Relaxed structures from a DFT study of Y on Ru's site at the top of the slip by 1/3[1-100] on (0001) in Ru (P63/mmc)

They can include metastable forms and reference structures, such as a clean host or a free molecule. Learned potentials proposed many of the starting structures, and made any amorphous part.

A guest at one site (Ru119Y), relaxed in r2SCAN with the slip held:
120
Lattice="8.1128 -4.6839 0 0 9.3679 0 0 0.8743 21.4274" pbc="T T T"
Ru 5.411 -1.563 0.976
Ru 1.351 0.779 0.987
Ru 4.058 0.779 0.987
Ru 6.763 0.781 0.979
Ru 0.001 3.122 0.99
Ru 2.704 3.125 0.978
Ru 5.408 3.122 0.99
Ru 8.11 3.12 0.976
Ru 1.35 5.468 0.979
Ru 4.058 5.468 0.979
Ru 6.759 5.465 0.979
Ru 2.704 7.808 0.988
Ru 8.106 -3.115 3.106
Ru 4.054 -0.789 3.109
Ru 6.77 -0.786 3.129
Ru 2.704 1.563 3.137
Ru 5.416 1.569 3.106
Ru 8.109 1.562 3.121
Ru 1.338 3.905 3.104
Ru 4.07 3.905 3.104
Ru 6.751 3.898 3.129
Ru 5.412 6.246 3.121
Ru 2.704 6.252 3.121
Ru 1.354 8.579 3.109
Ru 5.416 -1.561 5.227
Ru 1.327 0.76 5.195
Ru 4.081 0.76 5.195
Ru 6.757 0.774 5.232
Ru 8.106 3.123 5.227
Ru 2.704 3.172 5.174
Ru 1.35 5.468 5.222
Ru 4.059 5.468 5.222
Ru 6.764 5.458 5.232
Ru 2.704 7.828 5.247
Ru 0.03 3.112 5.277
Ru 5.378 3.112 5.277
Ru 6.756 -0.785 7.349
Ru 8.103 1.568 7.319
Ru 6.765 3.899 7.349
Ru 2.704 6.246 7.305
Ru 5.418 6.252 7.319
Ru 7.999 -3.131 7.364
Ru 4.102 -0.887 7.387
Ru 5.522 1.553 7.364
Ru 1.288 4.014 7.393
Ru 4.121 4.014 7.393
Ru 1.307 8.481 7.387
Y 2.704 1.564 7.498
Ru 2.704 3.954 9.645
Ru 1.38 6.347 9.644
Ru 4.028 6.347 9.644
Ru 6.768 -3.022 9.686
Ru 2.704 -0.694 9.698
Ru 5.4 -0.668 9.678
Ru 8.098 -0.705 9.679
Ru 6.753 1.662 9.686
Ru 5.424 3.979 9.679
Ru 0.008 8.7 9.678
Ru 1.249 1.664 9.794
Ru 4.16 1.664 9.794
Ru 5.396 -2.248 11.777
Ru 8.095 -2.235 11.808
Ru 1.353 0.077 11.809
Ru 4.055 0.077 11.809
Ru 6.762 0.096 11.791
Ru 2.704 2.441 11.791
Ru 5.426 2.449 11.808
Ru 1.355 4.779 11.768
Ru 4.053 4.779 11.768
Ru 6.759 4.78 11.791
Ru 0.013 7.12 11.777
Ru 2.704 7.111 11.776
Ru 6.752 -3.029 13.9
Ru 2.704 -0.693 13.912
Ru 5.41 -0.69 13.899
Ru 1.353 1.655 13.91
Ru 4.056 1.655 13.91
Ru 6.769 1.655 13.9
Ru 0.003 4.003 13.902
Ru 2.704 4.001 13.892
Ru 5.405 4.003 13.902
Ru 8.111 3.994 13.899
Ru 1.352 6.337 13.895
Ru 4.056 6.337 13.895
Ru 5.408 -2.249 16.042
Ru 8.11 -2.246 16.035
Ru 1.351 0.092 16.041
Ru 4.057 0.092 16.041
Ru 6.761 0.092 16.041
Ru 2.704 2.438 16.041
Ru 5.411 2.438 16.035
Ru 1.351 4.777 16.042
Ru 4.057 4.777 16.042
Ru 6.761 4.776 16.041
Ru 0.001 7.119 16.042
Ru 2.704 7.12 16.038
Ru 6.762 -3.029 18.166
Ru 2.704 -0.687 18.167
Ru 5.409 -0.687 18.166
Ru 1.354 1.656 18.163
Ru 4.055 1.656 18.163
Ru 6.76 1.655 18.166
Ru 0.001 3.996 18.168
Ru 2.704 3.997 18.156
Ru 5.407 3.996 18.168
Ru 1.351 6.339 18.166
Ru 4.057 6.339 18.166
Ru 0 8.681 18.166
Ru 5.409 -2.248 20.282
Ru 1.354 0.094 20.28
Ru 4.055 0.094 20.28
Ru 6.763 0.093 20.282
Ru 0.002 2.437 20.278
Ru 2.704 2.437 20.3
Ru 5.406 2.437 20.278
Ru 1.352 4.775 20.281
Ru 4.056 4.775 20.281
Ru 6.758 4.777 20.282
Ru 0 7.119 20.282
Ru 2.704 7.122 20.276

A guest at one site (Ru119Y), relaxed in r2SCAN with the slip held:
120
Lattice="8.1128 -4.6839 0 0 9.3679 0 0 0.8743 21.4274" pbc="T T T"
Ru 5.402 -1.559 0.981
Ru 1.352 0.779 1.001
Ru 4.066 0.772 0.965
Ru 6.759 0.781 0.974
Ru 0.002 3.137 0.961
Ru 2.703 3.137 0.961
Ru 5.415 3.125 0.981
Ru 8.1 3.119 0.964
Ru 1.352 5.459 0.983
Ru 4.058 5.465 0.974
Ru 6.752 5.456 0.965
Ru 2.717 7.802 0.964
Ru 8.082 -3.108 3.06
Ru 4.042 -0.769 3.135
Ru 6.749 -0.777 3.106
Ru 2.735 1.576 3.06
Ru 5.41 1.566 3.111
Ru 8.109 1.554 3.105
Ru 1.352 3.886 3.122
Ru 4.069 3.907 3.106
Ru 6.775 3.915 3.135
Ru 2.708 6.238 3.105
Ru 5.407 6.25 3.111
Ru 1.352 8.551 3.065
Ru 5.406 -1.56 5.249
Ru 8.071 -1.501 5.227
Ru 6.753 0.782 5.249
Ru 5.411 3.124 5.249
Ru 8.085 3.056 5.242
Ru 2.746 3.183 5.227
Ru 1.352 5.461 5.221
Ru 4.064 5.466 5.249
Ru 2.732 7.74 5.242
Ru 4.114 0.786 5.264
Ru 6.703 5.47 5.264
Y 1.352 0.781 5.41
Ru 4.007 -0.773 7.344
Ru 6.73 -0.752 7.347
Ru 1.352 3.887 7.293
Ru 4.087 3.932 7.347
Ru 6.811 3.911 7.344
Ru 0.023 6.199 7.342
Ru 2.681 6.199 7.342
Ru 5.406 1.589 7.376
Ru 5.411 6.273 7.376
Ru 8.003 -3.023 7.554
Ru 2.814 1.661 7.554
Ru 1.352 8.37 7.575
Ru 0.024 3.995 9.641
Ru 2.681 3.995 9.641
Ru 6.724 -3.042 9.732
Ru 2.752 -0.66 9.717
Ru 5.387 -0.689 9.666
Ru 1.352 1.6 9.689
Ru 4.094 1.642 9.732
Ru 6.778 1.652 9.672
Ru 5.43 3.995 9.666
Ru 8.065 4.024 9.717
Ru 4.039 6.336 9.672
Ru 1.352 6.379 9.659
Ru 5.392 -2.243 11.791
Ru 1.352 0.092 11.8
Ru 4.07 0.097 11.81
Ru 6.769 0.086 11.762
Ru 0.004 2.44 11.784
Ru 2.7 2.44 11.784
Ru 5.425 2.441 11.791
Ru 8.109 2.432 11.784
Ru 1.352 4.775 11.757
Ru 4.048 4.77 11.762
Ru 6.747 4.781 11.81
Ru 2.708 7.116 11.784
Ru 6.761 -3.025 13.898
Ru 2.707 -0.689 13.904
Ru 5.416 -0.684 13.899
Ru 6.763 1.649 13.896
Ru 1.352 1.655 13.901
Ru 4.056 1.659 13.898
Ru 0.003 4.002 13.891
Ru 2.701 4.002 13.891
Ru 5.402 4 13.899
Ru 8.11 3.995 13.904
Ru 1.352 6.333 13.889
Ru 4.054 6.333 13.896
Ru 5.407 -2.249 16.033
Ru 1.352 0.093 16.033
Ru 4.056 0.095 16.035
Ru 6.762 0.093 16.033
Ru 0.001 2.436 16.031
Ru 2.704 2.436 16.031
Ru 5.41 2.435 16.033
Ru 1.352 4.779 16.031
Ru 4.055 4.777 16.033
Ru 6.761 4.779 16.035
Ru 0 7.119 16.032
Ru 2.705 7.119 16.032
Ru 6.764 -3.03 18.156
Ru 2.706 -0.686 18.156
Ru 5.406 -0.686 18.158
Ru 1.352 1.656 18.168
Ru 4.053 1.654 18.156
Ru 6.76 1.655 18.161
Ru 0.002 3.997 18.153
Ru 2.702 3.997 18.153
Ru 5.411 3.998 18.158
Ru 8.111 3.998 18.156
Ru 1.352 6.337 18.157
Ru 4.057 6.339 18.161
Ru 5.408 -2.248 20.272
Ru 1.352 0.093 20.281
Ru 4.055 0.095 20.282
Ru 6.76 0.094 20.27
Ru 0.001 2.436 20.282
Ru 2.704 2.436 20.282
Ru 5.409 2.436 20.272
Ru 1.352 4.776 20.28
Ru 4.057 4.778 20.27
Ru 6.762 4.779 20.282
Ru -0.001 7.118 20.271
Ru 2.705 7.118 20.271

A guest at one site (Ru119Y), relaxed in r2SCAN with the slip held:
120
Lattice="8.1128 -4.6839 0 0 9.3679 0 0 0.8743 21.4274" pbc="T T T"
Ru 1.304 0.752 0.897
Ru 4.105 0.752 0.897
Ru 2.704 3.18 0.898
Ru 5.415 -1.561 0.973
Ru 6.762 0.775 0.97
Ru 0.015 3.113 0.996
Ru 5.393 3.113 0.996
Ru 8.106 3.123 0.973
Ru 1.354 5.471 0.973
Ru 4.054 5.471 0.973
Ru 6.759 5.459 0.97
Ru 2.704 7.822 0.993
Ru 8.031 -3.121 3.142
Ru 4.096 -0.851 3.14
Ru 6.76 -0.781 3.143
Y 2.704 1.564 3.122
Ru 5.49 1.563 3.142
Ru 6.762 3.903 3.143
Ru 1.309 3.973 3.138
Ru 4.1 3.973 3.138
Ru -0.001 6.244 3.144
Ru 2.704 6.245 3.139
Ru 5.409 6.244 3.144
Ru 1.313 8.517 3.14
Ru 5.417 -1.562 5.279
Ru 6.765 0.773 5.284
Ru 0.017 3.117 5.263
Ru 5.392 3.117 5.263
Ru 8.104 3.121 5.279
Ru 2.704 3.167 5.343
Ru 1.355 5.476 5.276
Ru 4.054 5.476 5.276
Ru 6.756 5.457 5.284
Ru 2.704 7.823 5.256
Ru 1.317 0.753 5.36
Ru 4.091 0.753 5.36
Ru 8.085 -3.11 7.398
Ru 4.056 -0.81 7.406
Ru 6.762 -0.79 7.371
Ru 2.704 1.575 7.371
Ru 5.436 1.574 7.398
Ru 8.109 1.558 7.375
Ru 1.34 3.923 7.399
Ru 4.068 3.923 7.399
Ru 6.76 3.894 7.371
Ru 5.412 6.242 7.375
Ru 2.704 6.25 7.362
Ru 1.352 8.557 7.406
Ru 6.751 -3.028 9.685
Ru 2.704 -0.689 9.686
Ru 5.413 -0.679 9.681
Ru 8.111 -0.689 9.682
Ru 1.351 1.65 9.677
Ru 4.057 1.65 9.677
Ru 6.77 1.656 9.685
Ru 2.704 3.989 9.672
Ru 5.411 3.995 9.682
Ru 8.108 4.005 9.681
Ru 1.35 6.342 9.672
Ru 4.058 6.342 9.672
Ru 5.406 -2.247 11.778
Ru 1.353 0.093 11.78
Ru 4.056 0.093 11.78
Ru 6.763 0.095 11.781
Ru 0.001 2.436 11.776
Ru 2.704 2.435 11.773
Ru 5.407 2.436 11.776
Ru 1.353 4.777 11.775
Ru 4.056 4.777 11.775
Ru 6.758 4.779 11.781
Ru 0.002 7.121 11.778
Ru 2.704 7.119 11.775
Ru 6.761 -3.028 13.887
Ru 2.704 -0.688 13.89
Ru 5.408 -0.687 13.888
Ru 1.355 1.656 13.887
Ru 4.054 1.656 13.887
Ru 6.761 1.656 13.887
Ru 0.002 3.997 13.889
Ru 2.704 3.996 13.884
Ru 5.406 3.997 13.889
Ru 1.352 6.339 13.887
Ru 4.057 6.339 13.887
Ru 0 8.68 13.888
Ru 5.409 -2.248 16.026
Ru 1.353 0.094 16.023
Ru 4.056 0.094 16.023
Ru 6.762 0.093 16.023
Ru 0.002 2.437 16.022
Ru 2.704 2.436 16.039
Ru 5.407 2.437 16.022
Ru 1.351 4.777 16.022
Ru 4.057 4.777 16.022
Ru 6.759 4.777 16.023
Ru 0 7.12 16.026
Ru 2.704 7.121 16.022
Ru 6.758 -3.03 18.149
Ru 5.411 -0.688 18.149
Ru 6.763 1.654 18.149
Ru 8.111 3.996 18.149
Ru 1.351 6.342 18.149
Ru 4.057 6.342 18.149
Ru 2.704 -0.687 18.153
Ru 1.35 1.654 18.154
Ru 4.058 1.654 18.154
Ru 0.001 3.996 18.155
Ru 2.704 4 18.153
Ru 5.407 3.996 18.155
Ru 5.409 -2.248 20.271
Ru 8.099 -2.237 20.258
Ru 1.356 0.076 20.258
Ru 4.053 0.076 20.258
Ru 6.766 0.091 20.275
Ru 2.704 2.437 20.287
Ru 5.422 2.447 20.258
Ru 1.334 4.784 20.257
Ru 4.075 4.784 20.257
Ru 6.756 4.775 20.275
Ru 0 7.12 20.271
Ru 2.704 7.123 20.272

A guest at one site (Ru119Y), relaxed in r2SCAN with the slip held:
120
Lattice="8.1128 -4.6839 0 0 9.3679 0 0 0.8743 21.4274" pbc="T T T"
Ru 5.41 -1.562 0.993
Ru 8.076 -1.487 0.995
Y 1.352 0.781 0.997
Ru 4.141 0.776 0.994
Ru 6.762 0.781 0.995
Ru 5.408 3.122 0.993
Ru 8.07 3.053 0.994
Ru 2.741 3.196 0.995
Ru 1.352 5.466 0.995
Ru 4.055 5.465 0.995
Ru 6.676 5.46 0.994
Ru 2.748 7.737 0.994
Ru 4.038 -0.77 3.142
Ru 1.352 3.887 3.143
Ru 6.779 3.914 3.142
Ru 8.067 -3.098 3.235
Ru 6.754 -0.781 3.161
Ru 2.75 1.586 3.235
Ru 5.412 1.565 3.163
Ru 4.063 3.903 3.161
Ru 0 6.241 3.163
Ru 2.704 6.241 3.163
Ru 5.406 6.249 3.163
Ru 1.352 8.532 3.237
Ru 5.405 -1.558 5.27
Ru 1.352 0.78 5.276
Ru 4.067 0.769 5.292
Ru 6.761 0.779 5.276
Ru 0.002 3.142 5.287
Ru 2.702 3.142 5.287
Ru 5.412 3.126 5.27
Ru 8.095 3.115 5.293
Ru 1.352 5.463 5.268
Ru 4.056 5.463 5.276
Ru 6.75 5.453 5.292
Ru 2.722 7.799 5.293
Ru 8.109 -3.113 7.379
Ru 4.051 -0.778 7.378
Ru 6.756 -0.781 7.379
Ru 2.708 1.571 7.379
Ru 5.411 1.561 7.379
Ru 1.352 3.903 7.368
Ru 4.061 3.903 7.379
Ru 6.766 3.906 7.378
Ru 0.001 6.238 7.381
Ru 2.704 6.238 7.381
Ru 5.406 6.245 7.379
Ru 1.352 8.58 7.378
Ru 6.759 -3.03 9.671
Ru 2.704 -0.685 9.676
Ru 5.41 -0.687 9.67
Ru 1.352 1.645 9.671
Ru 4.059 1.654 9.671
Ru 6.761 1.656 9.675
Ru 0 3.997 9.669
Ru 2.705 3.997 9.669
Ru 5.407 3.997 9.67
Ru 1.352 6.343 9.672
Ru 4.056 6.34 9.675
Ru 0 8.683 9.676
Ru 5.41 -2.248 11.768
Ru 1.352 0.095 11.771
Ru 4.056 0.094 11.77
Ru 6.763 0.093 11.767
Ru 0.002 2.436 11.766
Ru 2.702 2.436 11.766
Ru 5.407 2.436 11.768
Ru 1.352 4.777 11.767
Ru 4.054 4.777 11.767
Ru 6.761 4.778 11.77
Ru 0 7.12 11.77
Ru 2.704 7.12 11.77
Ru 6.763 -3.03 13.877
Ru 2.705 -0.686 13.878
Ru 5.408 -0.686 13.877
Ru 1.352 1.655 13.895
Ru 4.054 1.654 13.877
Ru 6.76 1.655 13.879
Ru 0.003 3.996 13.877
Ru 2.702 3.996 13.877
Ru 5.41 3.998 13.877
Ru 8.112 3.998 13.878
Ru 1.352 6.337 13.877
Ru 4.057 6.339 13.879
Ru 5.406 -2.248 16.015
Ru 8.111 -2.247 16.021
Ru 1.352 0.09 16.02
Ru 4.056 0.094 16.023
Ru 6.758 0.096 16.015
Ru 2.706 2.437 16.021
Ru 5.411 2.436 16.015
Ru 1.352 4.778 16.022
Ru 4.059 4.78 16.015
Ru 6.761 4.778 16.023
Ru -0.001 7.116 16.016
Ru 2.705 7.116 16.016
Ru 6.747 -3.042 18.131
Ru 2.723 -0.693 18.133
Ru 4.07 1.642 18.131
Ru 0.004 4.015 18.131
Ru 2.701 4.015 18.131
Ru 8.094 3.991 18.133
Ru 5.405 -0.685 18.153
Ru 1.352 1.655 18.158
Ru 6.761 1.655 18.15
Ru 5.412 3.999 18.153
Ru 1.352 6.335 18.153
Ru 4.057 6.339 18.15
Ru 8.067 -2.222 20.193
Ru 2.75 2.462 20.193
Ru 1.352 9.409 20.193
Ru 5.406 -2.243 20.266
Ru 4.04 0.103 20.293
Ru 6.754 0.094 20.265
Ru 5.411 2.441 20.266
Ru 1.352 4.76 20.288
Ru 4.063 4.778 20.265
Ru 6.777 4.787 20.293
Ru 0.003 7.114 20.265
Ru 2.701 7.114 20.265

A guest at one site (Ru119Y), relaxed in r2SCAN with the slip held:
120
Lattice="8.1128 -4.6839 0 0 9.3679 0 0 0.8743 21.4274" pbc="T T T"
Ru 5.405 -1.558 1.007
Ru 1.352 0.78 0.997
Ru 4.071 0.769 1.029
Ru 6.76 0.78 1.011
Ru 0.003 3.142 1.026
Ru 2.702 3.142 1.026
Ru 5.412 3.126 1.007
Ru 8.094 3.115 1.028
Ru 1.352 5.46 1.007
Ru 4.057 5.464 1.011
Ru 6.746 5.453 1.029
Ru 2.723 7.799 1.028
Ru 0 1.563 3.149
Ru 2.705 1.563 3.149
Ru 4.055 -0.781 3.151
Ru 6.758 -0.778 3.157
Ru 5.411 1.562 3.158
Ru 8.111 1.558 3.156
Ru 1.352 3.903 3.15
Ru 4.059 3.906 3.157
Ru 6.762 3.903 3.151
Ru 2.706 6.242 3.156
Ru 5.406 6.246 3.158
Ru 1.352 8.585 3.151
Ru 5.407 -1.56 5.267
Ru 1.352 0.782 5.257
Ru 4.053 0.779 5.269
Ru 6.76 0.782 5.266
Ru 0 3.122 5.267
Ru 2.704 3.122 5.267
Ru 5.41 3.124 5.267
Ru 1.352 5.464 5.267
Ru 4.057 5.466 5.266
Ru 6.765 5.463 5.269
Ru 0.001 7.806 5.269
Ru 2.703 7.806 5.269
Ru 8.111 -3.121 7.369
Ru 4.056 -0.782 7.363
Ru 6.761 -0.779 7.363
Ru 2.706 1.563 7.369
Ru 5.405 1.56 7.364
Ru 1.352 3.906 7.36
Ru 4.056 3.905 7.363
Ru 6.761 3.902 7.363
Ru 0.001 6.242 7.363
Ru 2.703 6.242 7.363
Ru 5.412 6.244 7.364
Ru 1.352 8.59 7.367
Ru 6.759 -3.032 9.654
Ru 2.703 -0.684 9.653
Ru 5.408 -0.684 9.655
Ru 1.352 1.653 9.673
Ru 4.058 1.652 9.654
Ru 6.76 1.657 9.659
Ru 0 3.994 9.651
Ru 2.704 3.994 9.651
Ru 5.409 4 9.655
Ru 1.352 6.337 9.654
Ru 4.057 6.341 9.659
Ru 0.002 8.683 9.653
Ru 5.406 -2.246 11.753
Ru 8.112 -2.249 11.76
Ru 1.352 0.09 11.761
Ru 4.057 0.094 11.757
Ru 6.76 0.095 11.751
Ru 2.706 2.435 11.76
Ru 5.411 2.438 11.753
Ru 1.352 4.779 11.755
Ru 4.057 4.779 11.751
Ru 6.76 4.778 11.757
Ru 0 7.117 11.754
Ru 2.704 7.117 11.754
Ru 6.746 -3.041 13.856
Ru 2.724 -0.692 13.856
Ru 5.405 -0.684 13.874
Ru 4.071 1.643 13.856
Ru 1.352 1.654 13.886
Ru 6.76 1.653 13.869
Ru 0.004 4.016 13.853
Ru 2.7 4.016 13.853
Ru 5.412 4 13.874
Ru 8.093 3.992 13.856
Ru 1.352 6.333 13.875
Ru 4.057 6.337 13.869
Ru 8.064 -2.22 15.931
Ru 1.352 0.036 15.932
Ru 2.753 2.464 15.931
Ru 5.406 -2.243 16.011
Ru 4.041 0.102 16.035
Ru 6.754 0.094 16.014
Ru 5.412 2.441 16.011
Ru 1.352 4.762 16.034
Ru 4.063 4.778 16.014
Ru 6.776 4.786 16.035
Ru 0.003 7.113 16.012
Ru 2.701 7.113 16.012
Ru 6.682 -3.032 18.165
Ru 2.745 -0.753 18.166
Ru 5.409 -0.688 18.167
Ru 8.078 -0.618 18.165
Y 1.352 1.655 18.154
Ru 4.135 1.652 18.165
Ru 6.762 1.655 18.167
Ru 8.072 3.931 18.166
Ru 5.408 3.996 18.167
Ru 2.739 4.066 18.165
Ru 1.352 6.341 18.169
Ru 4.056 6.339 18.167
Ru 5.405 -2.243 20.311
Ru 4.041 0.103 20.289
Ru 6.754 0.095 20.309
Ru 5.413 2.441 20.311
Ru 1.352 4.761 20.288
Ru 4.064 4.779 20.309
Ru 6.776 4.787 20.289
Ru 0.002 7.112 20.311
Ru 2.702 7.112 20.311
Ru 8.067 -2.223 20.386
Ru 2.75 2.461 20.386
Ru 1.352 9.409 20.385
